Relaxed structures from a DFT study of a regular Hf-O bond near the interface of HfO2/nitrided SiO2 on Si(001)

They can include metastable forms and reference structures, such as a clean host or a free molecule. Learned potentials proposed many of the starting structures, and made any amorphous part.

A reaction's end (H6Hf33N8O123Si124), relaxed in r2SCAN:
294
Lattice="10.8885 0 0 0 10.8885 0 0.129 1.8907 38.3862" pbc="T T T"
O 2.236 8.254 0.046
Si 6.517 1.291 0.274
Si 1.653 2.272 0.254
Si 9.93 5.024 0.337
Si 7.005 7.515 0.326
Si 9.145 9.806 0.345
Si 4.7 10.604 0.399
Si 3.833 4.478 0.5
Si 1.2 7.194 0.798
Si 2.799 0.608 1.502
Si 5.525 3.184 1.488
Si 0.03 3.31 1.625
Si 8.216 6.003 1.636
Si 5.454 8.735 1.632
Si 8.1 0.459 1.772
Si 10.754 8.781 1.764
Si 2.702 5.897 1.974
Si 6.822 4.595 2.912
Si 1.385 10.161 2.921
Si 4.094 1.937 2.971
Si 9.524 1.926 2.956
Si 4.104 7.406 3.057
Si 9.44 7.381 3.115
Si 6.764 9.999 3.135
Si 1.287 4.55 3.2
Si 0.026 0.596 4.327
Si 8.157 3.278 4.334
Si 5.488 5.995 4.333
Si 2.692 8.776 4.348
Si 5.388 0.55 4.377
Si 2.74 3.227 4.436
Si 10.824 6.006 4.444
Si 8.119 8.701 4.498
Si 6.777 1.924 5.695
Si 4.095 4.661 5.708
Si 1.342 7.398 5.719
Si 9.538 10.116 5.71
Si 1.349 1.898 5.779
Si 9.465 4.632 5.768
Si 6.773 7.329 5.807
Si 4.032 10.104 5.758
Si 8.145 0.574 7.05
Si 2.685 0.548 7.146
Si 5.431 3.29 7.072
Si 10.861 3.287 7.104
Si 2.718 6.025 7.052
Si 5.394 8.729 7.108
Si 10.86 8.742 7.081
Si 8.137 5.989 7.154
Si 9.466 1.924 8.439
Si 1.347 4.682 8.427
Si 6.789 10.111 8.433
Si 4.054 1.957 8.455
Si 6.747 4.644 8.472
Si 4.04 7.366 8.459
Si 9.526 7.372 8.471
Si 1.302 10.077 8.468
Si 5.427 0.598 9.797
Si 10.821 0.566 9.79
Si 2.687 3.338 9.807
Si 8.128 3.308 9.797
Si 5.387 6.003 9.828
Si 10.915 6.029 9.839
Si 2.641 8.69 9.794
Si 8.13 8.727 9.796
Si 1.268 1.983 11.104
Si 9.521 4.649 11.139
Si 4.003 10.084 11.054
Si 6.747 2.014 11.172
Si 4 4.707 11.23
Si 6.777 7.353 11.16
Si 9.504 10.061 11.156
Si 1.385 7.35 11.278
Si 2.628 11.47 12.349
Si 8.148 0.613 12.404
Si 5.298 8.69 12.413
Si 8.195 6 12.51
Si 10.849 3.324 12.554
Si 5.364 3.38 12.575
Si 10.876 8.72 12.569
Si 2.738 6.031 12.756
Si 6.647 10.191 13.556
Si 3.885 1.959 13.735
Si 9.466 1.884 13.845
Si 1.357 10.151 13.814
Si 6.761 4.754 13.939
Si 9.561 7.343 13.959
Si 1.287 4.656 14.061
Si 4.163 7.43 14.125
Si 7.679 8.49 14.648
Si 5.101 11.292 14.905
Si 8.255 3.418 15.121
Si 2.363 2.939 15.243
Si 6.272 6.734 15.198
Si 2.931 9.127 15.207
Si 0.15 11.626 15.171
Si 10.5 5.67 15.443
O 9.391 4.504 15.459
O 4.097 10.212 15.6
O 1.221 1.844 15.741
O 5.806 1.233 16.084
H 7.715 9.009 16.058
H 3.08 3.425 16.441
O 10.339 10.829 16.412
O 7.762 2.876 16.583
O 2.158 8.771 16.593
O 7.002 6.781 16.759
O 10.602 5.866 17.079
Si 6.915 1.623 17.159
O 7.894 11.251 17.364
O 2.081 6.427 17.642
Si 9.319 10.535 17.622
Si 7.747 7.973 17.654
O 9.114 8.895 17.724
O 4.294 7.87 17.78
Si 2.658 7.906 17.89
Si 0.771 5.749 18.322
O 6.619 8.922 18.279
O 6.093 2.077 18.458
O 4.115 3.924 18.727
O 1.367 4.258 18.693
O 8.171 6.875 18.968
Si 5.284 8.34 18.971
O 9.907 11.199 18.967
H 9.078 4.494 19.114
H 9.151 6.773 19.086
Si 5.521 3.338 19.279
N 2.22 8.423 19.41
Si 2.753 4.327 19.566
N 6.712 4.449 19.59
O 0.078 6.447 19.633
O 5.731 7.047 19.839
O 4.68 9.498 19.896
O 2.576 11.141 19.931
O 9.314 4.408 20.044
Si 6.95 6.031 20.048
Si 3.079 9.625 20.21
O 2.838 5.758 20.266
Si 9.687 11.753 20.464
O 8.361 1.736 20.684
O 2.759 3.132 20.697
O 5.361 2.684 20.844
O 0.093 1.843 20.927
Hf 1.784 7.269 21.196
Hf 7.726 3.578 21.318
O 10.139 10.453 21.368
N 7.619 5.904 21.587
Hf 9.864 5.932 21.557
Si 3.972 2.763 21.703
O 10.65 7.948 21.743
Hf 1.733 11.385 21.703
N 2.583 9.361 21.851
O 0.836 5.587 22.129
O 8.149 8.696 22.114
Si 10.629 2.746 22.337
O 9.594 3.995 22.281
Si 9.673 9.148 22.268
O 3.464 1.404 22.445
O 4.122 3.945 22.812
O 2.959 6.7 22.844
O 1.182 3.124 22.868
O 5.435 8.129 23.024
O 9.706 1.69 23.095
Hf 7.176 7.288 23.219
O 7.144 3.347 23.345
Hf 2.228 4.846 23.498
O 9.268 6.384 23.658
Hf 3.623 8.484 23.691
O 1.415 11.228 23.654
O 9.813 9.609 23.822
O 1.47 8.345 24.366
Hf 5.437 4.087 24.523
Hf 3.118 1.242 24.617
O 4.997 2.067 24.604
Hf 8.431 2.215 24.552
O 6.424 5.87 24.701
O 7.161 11.512 24.803
O 1.112 5.633 24.965
O 7.494 8.29 25.105
Hf 0.599 9.962 25.104
O 3.643 10.243 25.064
O 2.124 2.992 25.179
O 9.968 3.6 25.193
O 3.703 4.873 25.15
Hf 9.956 5.609 25.336
Hf 8.393 10.053 25.417
O 9.864 11.694 25.418
O 3.768 7.569 25.48
Hf 1.969 7.2 26.037
Hf 0.373 2.252 26.075
O 1.574 11.489 26.114
O 9.973 9.204 26.329
Hf 5.851 1.377 26.477
O 7.806 2.474 26.485
Hf 6.894 6.806 26.502
O 5.429 3.551 26.602
O 8.5 5.722 26.608
O 3.745 1.587 26.729
O 1.519 9.041 26.815
Hf 3.302 3.741 26.865
O 10.921 6.594 27.086
Hf 3.139 10.377 27.241
O 7.791 10.792 27.344
O 5.581 8.13 27.354
O 2.706 5.892 27.635
O 5.17 10.593 27.56
O 1.476 3.244 27.679
O 10.29 1.854 27.761
O 5.863 5.709 27.923
O 8.083 8.102 28.097
Hf 10.06 8.358 28.091
Hf 8.34 1.708 28.326
O 6.268 1.904 28.443
Hf 6.596 9.479 28.567
Hf 4.424 7.105 28.657
O 3.139 8.745 28.675
O 1.988 11.201 28.723
Hf 5.989 3.869 28.811
O 3.952 3.742 28.877
Hf 0.982 5.657 28.868
Hf 0.806 1.944 29.28
O 7.983 3.571 29.304
O 10.349 9.951 29.293
O 0.605 7.584 29.392
O 10.746 4.085 29.573
O 5.631 8.268 29.873
Hf 1.573 9.529 29.934
O 9.568 1.674 30.094
O 7.369 10.463 30.277
O 2.168 5.63 30.36
O 4.725 5.985 30.368
O 2.026 2.855 30.679
Hf 3.5 4.317 30.837
O 5.625 3.545 30.918
Hf 9.279 3.721 30.855
O 0.896 11.565 30.986
O 8.772 5.597 31.141
O 3.049 9.764 31.179
Hf 9.786 10.855 31.28
O 0.252 9.21 31.665
Hf 5.488 7.434 31.759
Si 6.717 10.63 31.856
N 5.588 11.932 32.093
Si 6.127 2.629 32.188
O 7.826 2.704 32.342
O 10.971 4.004 32.39
N 5.729 9.353 32.395
Hf 1.189 2.187 32.464
Si 8.469 6.387 32.526
O 9.15 7.878 32.526
O 0.553 6.588 32.559
O 6.901 6.491 32.715
Si 10.757 8.06 32.716
Hf 4.024 10.445 32.659
N 8.179 10.907 32.674
N 10.219 12.379 32.798
O 3.174 3.864 32.858
O 4.001 6.926 32.923
Si 8.636 12.378 33.349
Si 10.871 5.296 33.365
O 5.668 3.417 33.538
O 2.67 12.034 33.529
O 9.288 5.563 33.678
O 2.94 9.45 34.007
Si 4.233 3.867 34.108
O 0.351 8.539 34.178
Si 4.011 6.779 34.522
O 0.724 5.046 34.787
Si 1.847 8.584 34.794
O 8.253 1.821 34.914
O 1.112 2.533 34.866
O 4.343 5.249 34.908
Si 2.563 1.762 35.039
O 2.531 7.14 35.077
O 5.168 7.704 35.225
O 3.753 2.806 35.251
Si 0.451 3.78 35.752
O 9.747 3.678 35.926
O 1.606 9.263 36.232
Si 8.678 2.521 36.321
O 2.522 11.685 36.291
O 4.253 9.728 36.637
Si 5.144 8.372 36.688
Si 2.73 10.202 36.875
O 7.399 3.129 37.149
O 1.188 3.741 37.172
O 6.586 8.767 37.3
O 9.567 12.433 37.293
H 9.544 6.401 37.429
H 4.606 12.139 37.371
O 4.459 7.297 37.666
O 2.881 5.311 38.27
O 8.223 10.536 38.274
O 0.333 8.042 38.379

A reaction's end (H6Hf33N8O123Si124), relaxed in r2SCAN:
294
Lattice="10.8885 0 0 0 10.8885 0 0.129 1.8907 38.3862" pbc="T T T"
O 2.254 8.238 0.04
Si 1.678 2.239 0.248
Si 6.53 1.26 0.289
Si 9.97 4.987 0.343
Si 7.026 7.475 0.318
Si 9.162 9.772 0.325
Si 4.724 10.562 0.411
Si 3.859 4.448 0.497
Si 1.23 7.166 0.802
Si 2.822 0.568 1.504
Si 5.55 3.154 1.497
Si 0.065 3.27 1.633
Si 8.245 5.962 1.63
Si 5.489 8.691 1.641
Si 8.13 0.42 1.768
Si 10.775 8.749 1.76
Si 2.736 5.866 1.976
Si 6.866 4.548 2.922
Si 1.42 10.111 2.929
Si 4.127 1.89 2.977
Si 9.566 1.874 2.963
Si 9.476 7.334 3.114
Si 4.15 7.355 3.071
Si 6.808 9.95 3.14
Si 1.332 4.505 3.206
Si 0.068 0.543 4.342
Si 8.203 3.225 4.345
Si 5.43 0.498 4.384
Si 2.782 3.178 4.448
Si 5.534 5.942 4.351
Si 10.865 5.957 4.447
Si 2.735 8.723 4.359
Si 8.162 8.649 4.507
Si 6.827 1.863 5.707
Si 4.145 4.599 5.725
Si 1.391 7.336 5.731
Si 9.586 10.055 5.725
Si 1.397 1.842 5.795
Si 9.518 4.577 5.781
Si 6.825 7.274 5.824
Si 4.081 10.047 5.773
Si 8.196 0.512 7.069
Si 0.026 3.229 7.125
Si 5.482 3.221 7.088
Si 2.768 5.96 7.071
Si 0.024 8.679 7.095
Si 5.447 8.671 7.128
Si 2.737 0.488 7.165
Si 8.191 5.931 7.173
Si 4.116 1.884 8.483
Si 9.525 1.859 8.46
Si 1.413 4.608 8.458
Si 6.805 4.572 8.483
Si 4.099 7.296 8.476
Si 9.591 7.307 8.495
Si 1.357 10.009 8.486
Si 6.846 10.049 8.462
Si 5.486 0.528 9.841
Si 10.882 0.499 9.814
Si 8.181 3.236 9.818
Si 2.758 3.258 9.847
Si 5.444 5.919 9.842
Si 2.703 8.622 9.812
Si 8.196 8.664 9.82
Si 0.094 5.958 9.866
Si 1.347 1.887 11.143
Si 4.062 10 11.094
Si 6.808 1.954 11.22
Si 9.585 4.566 11.155
Si 6.844 7.265 11.157
Si 9.564 10.006 11.191
Si 4.082 4.62 11.277
Si 1.469 7.272 11.301
Si 5.366 8.576 12.419
Si 2.704 11.379 12.421
Si 8.26 5.926 12.514
Si 8.195 11.436 12.459
Si 10.918 3.239 12.565
Si 0.069 8.651 12.57
Si 5.446 3.312 12.661
Si 2.827 5.948 12.793
Si 6.684 10.079 13.559
Si 3.965 1.868 13.823
Si 9.551 1.816 13.888
Si 9.619 7.281 13.92
Si 1.44 10.025 13.877
Si 6.887 4.701 14.015
Si 1.342 4.57 14.069
Si 4.311 7.309 14.172
Si 7.823 8.493 14.711
Si 5.157 11.144 14.969
Si 8.389 3.368 15.198
Si 0.21 11.511 15.204
Si 2.397 2.85 15.29
Si 6.499 6.693 15.332
Si 3.017 8.945 15.254
Si 10.589 5.665 15.419
O 9.485 4.48 15.647
O 4.125 10.087 15.677
O 1.269 1.738 15.788
H 8.026 9.123 16.021
O 5.95 1.015 16.138
O 10.355 10.702 16.417
H 3.082 3.357 16.501
O 7.83 2.764 16.619
O 2.252 8.43 16.601
O 7.3 6.682 16.87
O 10.885 6.095 16.959
Si 6.992 1.516 17.229
O 7.984 11.181 17.57
Si 9.394 10.39 17.67
O 4.39 7.649 17.837
O 9.203 8.764 17.834
O 2.198 6.126 17.948
Si 2.748 7.631 17.942
H 9.185 4.625 17.955
Si 7.945 7.73 17.995
O 9.996 4.352 18.405
Si 0.674 5.518 18.39
O 6.731 8.713 18.392
O 6.066 2.026 18.451
O 1.425 4.064 18.849
O 4.249 3.995 18.903
Si 5.359 8.164 19.029
O 10.095 11.027 18.99
Si 5.672 3.325 19.305
H 9.771 4.069 19.31
O 8.268 6.751 19.299
N 2.344 8.292 19.43
N 6.951 4.345 19.561
Si 2.805 4.219 19.674
O 0.222 6.346 19.769
O 2.665 11.052 19.791
O 4.765 9.393 19.879
O 5.714 6.877 19.969
Si 7.024 5.932 20.084
Si 3.169 9.554 20.174
O 8.411 1.936 20.295
Si 9.58 11.754 20.326
O 2.899 2.858 20.681
O 2.772 5.473 20.672
O 0.078 1.668 20.925
O 5.537 2.727 20.94
O 9.791 4.204 21.084
Hf 1.782 7.257 21.176
O 9.337 10.591 21.407
Hf 7.721 3.524 21.481
Hf 9.747 6.347 21.518
O 10.762 8.271 21.588
Hf 1.974 11.54 21.562
N 7.58 5.686 21.687
Si 4.12 2.759 21.754
N 2.686 9.446 21.83
Si 10.609 3.015 21.889
O 8.328 8.201 21.972
Si 9.569 9.208 22.17
O 0.619 5.892 22.344
O 3.653 1.38 22.493
O 1.085 3.325 22.62
O 9.32 2.52 22.748
O 4.095 3.973 22.823
O 2.976 6.765 22.866
O 5.477 8.172 23.035
Hf 7.109 7.145 23.265
O 7.006 3.408 23.421
Hf 2.162 4.957 23.399
O 1.37 11.318 23.484
Hf 3.639 8.549 23.645
O 9.208 6.346 23.682
O 9.693 9.607 23.742
O 1.443 8.379 24.295
Hf 3.071 1.28 24.583
O 4.942 2.118 24.639
Hf 8.366 2.311 24.577
Hf 5.348 4.133 24.57
O 6.381 5.887 24.775
O 7.104 11.578 24.763
Hf 0.564 10.007 24.93
O 1.093 5.647 24.981
O 3.585 10.283 25.024
O 2.043 3.018 25.061
O 3.606 4.926 25.148
O 7.501 8.296 25.059
O 9.821 11.841 25.081
O 9.917 3.66 25.195
Hf 8.31 10.097 25.338
Hf 9.949 5.65 25.354
O 3.745 7.662 25.486
Hf 0.33 2.293 25.988
Hf 1.95 7.242 25.985
O 1.494 11.504 26.003
O 9.95 9.491 26.282
Hf 5.78 1.414 26.48
O 7.723 2.567 26.472
O 5.332 3.596 26.629
O 8.496 5.722 26.645
Hf 6.93 6.856 26.553
O 3.654 1.618 26.703
O 1.433 9.078 26.745
Hf 3.211 3.782 26.845
O 10.874 6.716 27.041
Hf 3.06 10.4 27.186
O 5.582 8.185 27.321
O 7.704 10.881 27.27
O 5.096 10.63 27.539
O 1.398 3.234 27.604
O 2.63 5.948 27.632
O 10.218 1.8 27.652
O 5.851 5.766 27.926
O 8.104 8.211 27.996
Hf 10.093 8.512 27.99
Hf 8.288 1.775 28.304
O 6.208 1.942 28.437
Hf 6.565 9.549 28.522
Hf 4.388 7.175 28.609
O 3.089 8.799 28.625
O 1.922 11.241 28.662
O 3.871 3.809 28.847
Hf 5.92 3.91 28.796
Hf 0.91 5.767 28.857
Hf 0.729 1.973 29.213
O 7.919 3.613 29.296
O 10.312 10.047 29.265
O 0.566 7.697 29.352
O 10.683 4.146 29.488
O 5.612 8.316 29.826
Hf 1.536 9.604 29.93
O 9.547 1.739 30.035
O 7.344 10.526 30.233
O 4.62 6.061 30.325
O 2.054 5.679 30.371
O 1.954 2.902 30.613
Hf 9.261 3.781 30.827
Hf 3.415 4.379 30.803
O 5.549 3.603 30.887
O 0.87 11.6 30.943
O 8.772 5.662 31.104
O 3.029 9.797 31.153
Hf 9.749 10.912 31.244
O 0.192 9.259 31.64
Hf 5.449 7.481 31.719
Si 6.686 10.684 31.817
Si 6.077 2.681 32.147
N 5.55 11.979 32.05
O 7.776 2.764 32.3
O 10.951 4.067 32.343
Hf 1.165 2.239 32.419
N 5.708 9.398 32.353
Si 8.44 6.428 32.498
O 9.105 7.924 32.539
O 6.865 6.516 32.645
O 0.51 6.645 32.572
Hf 3.999 10.484 32.638
N 8.147 10.969 32.634
Si 10.713 8.118 32.714
N 10.176 12.463 32.728
O 3.107 3.873 32.817
O 3.978 6.958 32.894
Si 8.6 12.444 33.309
Si 10.835 5.334 33.353
O 5.611 3.463 33.494
O 2.622 12.054 33.491
O 9.243 5.583 33.648
O 2.928 9.483 33.984
Si 4.172 3.886 34.071
O 0.326 8.622 34.158
Si 3.974 6.805 34.495
O 1.077 2.541 34.845
O 0.686 5.055 34.769
Si 1.824 8.629 34.775
O 8.245 1.863 34.881
O 4.268 5.266 34.87
Si 2.526 1.765 35.014
O 2.489 7.173 35.034
O 3.716 2.814 35.206
O 5.145 7.703 35.205
Si 0.436 3.791 35.749
O 9.736 3.686 35.944
O 1.594 9.291 36.219
Si 8.672 2.516 36.317
O 2.528 11.688 36.266
O 4.248 9.712 36.62
Si 5.139 8.356 36.681
Si 2.734 10.207 36.87
O 7.394 3.106 37.15
O 1.203 3.744 37.151
O 6.585 8.744 37.288
O 9.558 12.401 37.261
H 9.595 6.36 37.43
H 4.633 12.098 37.38
O 4.462 7.267 37.648
O 2.916 5.269 38.268
O 8.251 10.488 38.259
O 0.377 8.003 38.378

A reaction's end (H6Hf33N8O123Si124), relaxed in r2SCAN:
294
Lattice="10.8885 0 0 0 10.8885 0 0.129 1.8907 38.3862" pbc="T T T"
O 2.24 8.242 0.048
Si 6.516 1.263 0.288
Si 1.667 2.237 0.253
Si 9.954 4.988 0.34
Si 7.015 7.478 0.318
Si 9.147 9.775 0.326
Si 4.71 10.564 0.409
Si 3.842 4.449 0.497
Si 1.213 7.166 0.804
Si 2.808 0.567 1.507
Si 5.533 3.155 1.496
Si 0.047 3.269 1.628
Si 8.23 5.962 1.628
Si 5.473 8.692 1.637
Si 8.112 0.42 1.769
Si 10.758 8.75 1.76
Si 2.718 5.865 1.976
Si 6.848 4.55 2.919
Si 1.402 10.111 2.929
Si 4.111 1.891 2.978
Si 9.548 1.875 2.961
Si 9.457 7.334 3.113
Si 4.132 7.356 3.068
Si 6.788 9.95 3.139
Si 1.312 4.504 3.203
Si 0.047 0.542 4.339
Si 8.182 3.225 4.342
Si 5.514 5.942 4.347
Si 5.41 0.497 4.383
Si 2.76 3.177 4.446
Si 10.845 5.956 4.444
Si 2.715 8.721 4.357
Si 8.141 8.648 4.505
Si 6.807 1.862 5.703
Si 4.124 4.598 5.721
Si 1.369 7.333 5.727
Si 9.564 10.054 5.722
Si 1.375 1.84 5.792
Si 9.496 4.577 5.777
Si 6.803 7.273 5.821
Si 4.059 10.045 5.77
Si 8.172 0.509 7.065
Si 5.458 3.219 7.084
Si 10.89 3.227 7.12
Si 2.744 5.956 7.067
Si 5.423 8.668 7.125
Si 10.889 8.677 7.091
Si 2.712 0.484 7.162
Si 8.168 5.928 7.169
Si 4.091 1.88 8.478
Si 9.5 1.857 8.454
Si 1.388 4.603 8.454
Si 6.78 4.57 8.479
Si 4.073 7.293 8.471
Si 9.566 7.306 8.489
Si 1.331 10.005 8.483
Si 6.819 10.047 8.457
Si 5.457 0.524 9.838
Si 10.853 0.496 9.808
Si 2.731 3.249 9.841
Si 8.152 3.229 9.812
Si 5.413 5.915 9.836
Si 2.68 8.62 9.808
Si 8.168 8.662 9.813
Si 0.069 5.955 9.858
Si 1.323 1.874 11.141
Si 9.558 4.561 11.14
Si 6.81 7.268 11.147
Si 4.034 9.997 11.097
Si 6.777 1.948 11.216
Si 9.531 10.008 11.184
Si 4.052 4.611 11.268
Si 1.444 7.269 11.293
Si 5.34 8.578 12.425
Si 2.673 11.366 12.433
Si 10.893 3.233 12.548
Si 8.224 5.921 12.487
Si 8.158 11.432 12.461
Si 0.043 8.654 12.552
Si 5.409 3.3 12.658
Si 2.8 5.938 12.782
Si 6.646 10.085 13.581
Si 3.931 1.857 13.836
Si 9.523 1.817 13.872
Si 9.584 7.282 13.876
Si 1.406 10.006 13.892
Si 1.306 4.567 14.049
Si 6.853 4.699 13.99
Si 4.281 7.298 14.165
Si 7.799 8.485 14.699
Si 5.103 11.126 15.002
Si 8.36 3.377 15.169
Si 0.169 11.509 15.196
Si 2.353 2.851 15.287
Si 6.471 6.686 15.315
Si 2.972 8.902 15.276
Si 10.553 5.688 15.374
O 9.446 4.504 15.593
O 4.072 10.057 15.698
O 1.23 1.732 15.781
H 8.038 9.09 16.015
O 5.872 0.992 16.19
O 10.299 10.702 16.404
H 3.026 3.361 16.505
O 7.774 2.764 16.569
O 2.219 8.343 16.615
O 10.886 6.156 16.888
O 7.264 6.682 16.855
Si 6.947 1.54 17.227
O 7.939 11.207 17.583
Si 9.349 10.423 17.671
H 9.335 4.601 17.839
O 4.316 7.521 17.871
O 9.148 8.795 17.875
O 2.117 5.999 17.967
Si 2.672 7.505 17.953
Si 7.875 7.751 17.975
Si 0.554 5.29 18.286
O 6.631 8.716 18.323
O 10.091 4.316 18.355
O 6.05 2.088 18.453
O 1.414 3.992 18.976
O 4.23 4.032 18.986
Si 5.286 8.151 19.004
O 10.079 11.072 18.97
H 10.825 7.266 19.248
Si 5.661 3.359 19.343
O 8.207 6.818 19.302
N 2.257 8.219 19.434
N 6.912 4.399 19.626
O 0.141 6.414 19.669
Si 2.785 4.217 19.757
O 4.656 9.409 19.782
O 2.527 11.017 19.77
O 5.685 6.938 20.023
Si 7.002 5.993 20.12
Si 3.069 9.528 20.13
O 8.404 1.961 20.327
Si 9.598 11.807 20.313
O 2.921 2.82 20.738
O 2.718 5.45 20.789
O 0.094 1.723 20.912
O 5.561 2.703 20.958
O 9.776 4.287 21.241
Hf 1.807 7.306 21.292
O 9.391 10.619 21.386
Hf 7.751 3.57 21.462
O 10.736 8.264 21.571
Hf 1.976 11.6 21.553
N 7.549 5.753 21.731
Hf 9.687 6.359 21.694
Si 4.166 2.729 21.788
N 2.666 9.415 21.813
Si 10.616 3.043 21.91
O 8.322 8.25 22.029
Si 9.578 9.249 22.171
O 0.638 5.937 22.367
O 3.696 1.342 22.511
O 1.103 3.341 22.636
O 9.361 2.465 22.766
O 4.127 3.955 22.844
O 3.025 6.786 22.918
O 5.477 8.265 23.043
Hf 7.066 7.206 23.296
O 7.043 3.442 23.426
Hf 2.204 4.957 23.394
O 1.394 11.331 23.478
O 9.213 6.38 23.733
Hf 3.645 8.604 23.669
O 9.719 9.64 23.742
O 1.456 8.397 24.288
Hf 3.092 1.299 24.59
Hf 8.385 2.317 24.561
Hf 5.383 4.147 24.583
O 4.968 2.132 24.65
O 6.38 5.925 24.795
O 7.123 11.59 24.766
Hf 0.578 10.025 24.937
O 1.112 5.657 24.975
O 3.609 10.304 25.037
O 2.068 3.034 25.065
O 3.631 4.939 25.149
O 7.506 8.324 25.083
O 9.842 11.843 25.11
O 9.934 3.67 25.199
Hf 9.974 5.651 25.394
Hf 8.332 10.119 25.357
O 3.761 7.693 25.499
Hf 0.351 2.306 25.988
Hf 1.971 7.247 25.985
O 1.517 11.518 26.005
O 9.969 9.472 26.283
Hf 5.797 1.43 26.489
O 7.737 2.589 26.463
O 5.353 3.615 26.64
Hf 6.946 6.875 26.578
O 3.673 1.635 26.712
O 8.509 5.731 26.668
O 1.456 9.086 26.743
Hf 3.233 3.8 26.851
O 10.895 6.711 27.052
Hf 3.076 10.411 27.198
O 5.595 8.202 27.341
O 7.723 10.898 27.282
O 1.414 3.26 27.606
O 2.646 5.963 27.638
O 5.112 10.646 27.555
O 10.243 1.821 27.651
O 5.866 5.782 27.941
O 8.116 8.223 28.016
Hf 10.105 8.513 28.002
Hf 8.306 1.815 28.291
O 6.227 1.961 28.444
Hf 6.579 9.567 28.542
Hf 4.399 7.189 28.625
O 3.099 8.814 28.639
O 1.934 11.252 28.666
Hf 5.939 3.928 28.816
O 3.887 3.828 28.854
Hf 0.925 5.763 28.868
Hf 0.742 1.99 29.216
O 7.936 3.625 29.321
O 10.325 10.051 29.264
O 0.578 7.698 29.36
O 10.708 4.131 29.514
O 5.619 8.333 29.843
Hf 1.546 9.618 29.938
O 9.549 1.736 30.014
O 4.646 6.067 30.333
O 7.367 10.515 30.264
O 2.075 5.695 30.376
O 1.984 2.906 30.617
Hf 3.432 4.391 30.814
O 5.545 3.604 30.9
Hf 9.292 3.75 30.873
O 0.87 11.618 30.944
O 8.795 5.637 31.118
O 3.037 9.816 31.163
Hf 9.746 10.93 31.233
O 0.194 9.282 31.643
Hf 5.467 7.486 31.733
Si 6.702 10.683 31.845
N 5.56 11.977 32.065
Si 6.068 2.684 32.161
O 7.759 2.778 32.309
O 0.112 4.106 32.347
Hf 1.184 2.267 32.417
N 5.72 9.4 32.38
Si 8.459 6.422 32.499
O 9.113 7.924 32.524
O 6.884 6.51 32.648
O 0.534 6.676 32.589
N 10.156 1.661 32.669
Si 10.714 8.14 32.717
Hf 4.006 10.488 32.654
N 8.167 10.982 32.653
O 3.099 3.876 32.825
O 3.986 6.957 32.893
Si 8.601 12.473 33.306
Si 10.865 5.36 33.367
O 5.596 3.46 33.509
O 2.619 12.061 33.496
O 9.27 5.597 33.657
O 2.922 9.492 33.99
Si 4.159 3.89 34.085
O 0.315 8.652 34.163
Si 3.966 6.811 34.495
O 1.061 2.542 34.842
O 0.702 5.064 34.786
Si 1.815 8.638 34.778
O 8.259 1.883 34.88
O 4.258 5.273 34.877
Si 2.511 1.768 35.021
O 2.476 7.178 35.019
O 3.696 2.822 35.22
O 5.132 7.712 35.206
Si 0.434 3.795 35.756
O 9.734 3.704 35.955
O 1.591 9.286 36.228
Si 8.67 2.531 36.324
O 2.511 11.686 36.267
O 4.239 9.718 36.627
Si 5.128 8.359 36.686
Si 2.725 10.209 36.88
O 7.385 3.114 37.149
O 1.204 3.728 37.154
O 6.575 8.742 37.289
O 9.551 12.409 37.264
H 9.579 6.365 37.426
H 4.615 12.105 37.378
O 4.445 7.267 37.645
O 2.9 5.271 38.266
O 8.236 10.494 38.252
O 0.361 8.005 38.376
